Relaxed surfaces of Zr9Mo4O3 (P63/mmc)

Miller indices refer to the conventional cell with roughly a = 8.5 Å, c = 8.5 Å. A slab's termination, or an adsorbate's site, needn't be the most stable one. Unless it was free, the lattice is the bulk crystal's, which may come from another functional.

A (20-21) slab (24 Mo, 18 O and 54 Zr atoms), relaxed in r2SCAN with the first 35 atoms held:
96
Lattice="8.6538 0 0 4.3269 18.5661 0 0 0 24.9897" pbc="T T F"
Zr 8.654 3.082 10.633
Zr 1.664 5.848 10.928
Zr 6.99 5.848 10.928
Zr 4.327 10.353 11.236
Mo 4.327 7.34 11.503
Zr 7.089 11.946 11.582
Zr 10.218 11.946 11.582
Zr 8.654 14.781 11.72
Zr 1.664 0.721 12.028
Zr 6.99 0.721 12.028
Mo 4.327 4.745 12.123
O 8.654 4.745 12.123
O 6.49 14.028 12.123
O 10.817 14.028 12.123
Zr 6.99 8.77 12.218
Zr 10.317 8.77 12.218
Zr 4.327 13.275 12.525
Mo 4.327 2.151 12.742
Zr 5.892 16.111 12.663
Zr 11.416 16.111 12.663
Zr 8.654 17.703 13.01
Zr 1.664 3.643 13.317
Zr 6.99 3.643 13.317
Zr 8.654 6.409 13.612
Mo 2.929 6.362 13.718
Mo 5.725 6.362 13.718
Mo 4.327 8.631 13.837
O 8.654 8.631 13.837
O 6.49 17.914 13.837
O 10.817 17.914 13.837
Mo 2.929 10.899 13.955
Mo 5.725 10.899 13.955
Zr 8.654 10.852 14.061
Zr 6.99 13.618 14.357
Zr 10.317 13.618 14.357
Zr 6.107 16.559 7.712
Zr 11.201 16.559 7.712
Zr 4.327 2.404 7.901
Zr 1.633 4.167 8.241
Zr 7.021 4.167 8.241
Mo 8.654 17.868 8.221
Zr 8.654 6.905 8.601
Mo 8.654 15.397 8.629
O 2.159 6.294 8.667
O 6.495 6.294 8.667
Zr 6.161 11.535 8.7
Zr 11.146 11.535 8.7
O 4.327 15.512 8.684
Zr 1.742 0.94 8.866
Zr 6.911 0.94 8.866
Zr 4.327 5.576 9.105
Zr 2.807 8.329 9.236
Zr 5.847 8.329 9.236
Mo 8.654 12.821 9.301
Zr 8.654 9.915 9.669
Zr 5.992 14.408 9.884
Zr 11.316 14.408 9.884
Zr 4.327 17.198 10.171
O 8.654 0.875 10.41
O 6.476 10.133 10.416
O 10.832 10.133 10.416
Mo 7.24 17.116 10.353
Mo 10.067 17.116 10.353
Mo 4.327 0.823 10.483
Mo 2.927 3.139 10.473
Mo 5.727 3.139 10.473
Zr 4.327 18.101 14.638
Mo 4.327 15.087 14.807
Zr 2.76 1.133 15.12
Zr 5.893 1.133 15.12
Zr 4.327 3.906 15.125
O 2.13 3.232 15.49
O 6.524 3.232 15.49
Zr 6.969 8.453 15.526
Zr 10.339 8.453 15.526
Mo 4.327 12.54 15.558
O 8.654 12.528 15.584
Zr 6.902 16.505 15.661
Zr 10.405 16.505 15.661
Zr 8.654 2.456 15.783
Zr 1.629 5.322 16.044
Zr 7.025 5.322 16.044
Mo 4.327 10.01 16.048
Zr 4.327 6.987 16.424
Zr 6.955 11.486 16.696
Zr 10.353 11.486 16.696
O 2.293 7.012 16.995
O 6.361 7.012 16.995
Mo 5.766 14.1 17.001
Mo 11.541 14.1 17.001
O 8.654 16.342 17.013
Zr 8.654 14.227 17.082
Mo 1.139 0.029 17.234
Mo 7.515 0.029 17.234
Mo 4.327 16.213 17.203
Zr 8.654 18.373 17.424

A (11-20) slab (24 Mo, 18 O and 54 Zr atoms), relaxed in r2SCAN:
96
Lattice="8.4932 0 0 0 14.9888 0 0 0 27.9807" pbc="T T F"
O 0.046 10.943 7.72
O 4.2 10.943 7.72
Zr 2.123 11.112 8.026
Zr 6.37 4.022 8.125
Zr 0.563 5.842 8.246
Zr 3.684 5.842 8.246
Zr 4.728 9.083 8.238
Zr 8.012 9.083 8.238
Mo 2.123 0.829 8.537
Mo 6.37 14.443 8.457
Zr 4.745 11.972 9.572
Zr 7.994 11.972 9.572
Mo 0.017 0.002 9.68
Mo 4.23 0.002 9.68
Mo 6.37 1.723 9.66
Zr 0.536 3.053 9.669
Zr 3.711 3.053 9.669
Zr 6.37 6.767 9.744
O 4.253 7.447 9.678
O 8.487 7.447 9.678
Zr 2.123 8.167 9.676
Mo 2.123 13.321 9.713
Mo 2.123 0.818 11.123
Mo 6.37 14.233 11.088
Zr 6.37 4.089 11.196
Zr 2.123 10.896 11.163
Zr 4.78 9.062 11.331
Zr 7.96 9.062 11.331
Zr 0.53 5.941 11.366
Zr 3.717 5.941 11.366
O 0.005 3.762 11.834
O 4.241 3.762 11.834
O 4.255 11.25 11.794
O 8.485 11.25 11.794
Zr 4.773 1.538 12.324
Zr 7.967 1.538 12.324
Zr 0.527 13.454 12.323
Zr 3.72 13.454 12.323
Zr 2.123 3.395 12.437
Zr 6.37 11.618 12.389
Mo 6.37 6.687 12.624
Mo 2.123 8.316 12.6
O 0.001 0.002 13.99
O 4.246 0.002 13.99
Zr 2.123 0.697 13.99
Zr 4.787 4.409 13.99
Zr 7.953 4.409 13.99
Mo 2.123 5.89 13.99
Mo 0.004 7.512 13.99
Mo 4.242 7.512 13.99
Mo 6.37 9.126 13.99
Zr 0.541 10.597 13.99
Zr 3.705 10.597 13.99
Zr 6.37 14.288 13.99
Mo 6.37 6.687 15.357
Mo 2.123 8.316 15.38
Zr 2.123 3.395 15.544
Zr 6.37 11.618 15.592
Zr 4.773 1.538 15.656
Zr 7.967 1.538 15.656
Zr 0.527 13.454 15.658
Zr 3.72 13.454 15.658
O 0.005 3.762 16.147
O 4.241 3.762 16.147
O 4.255 11.25 16.186
O 8.485 11.25 16.186
Zr 0.53 5.941 16.614
Zr 3.717 5.941 16.614
Zr 4.78 9.062 16.65
Zr 7.96 9.062 16.65
Zr 6.37 4.089 16.785
Zr 2.123 10.896 16.818
Mo 2.123 0.818 16.858
Mo 6.37 14.233 16.893
Zr 6.37 6.767 18.236
Mo 0.017 0.002 18.3
Mo 4.23 0.002 18.3
Mo 6.37 1.723 18.321
Zr 0.536 3.053 18.312
Zr 3.711 3.053 18.312
O 4.253 7.447 18.302
O 8.487 7.447 18.302
Zr 2.123 8.167 18.305
Mo 2.123 13.321 18.268
Zr 4.745 11.972 18.409
Zr 7.994 11.972 18.409
Mo 2.123 0.829 19.444
Mo 6.37 14.443 19.524
Zr 0.563 5.842 19.735
Zr 3.684 5.842 19.735
Zr 4.728 9.083 19.742
Zr 8.012 9.083 19.742
Zr 6.37 4.022 19.856
Zr 2.123 11.112 19.954
O 0.046 10.943 20.261
O 4.2 10.943 20.261
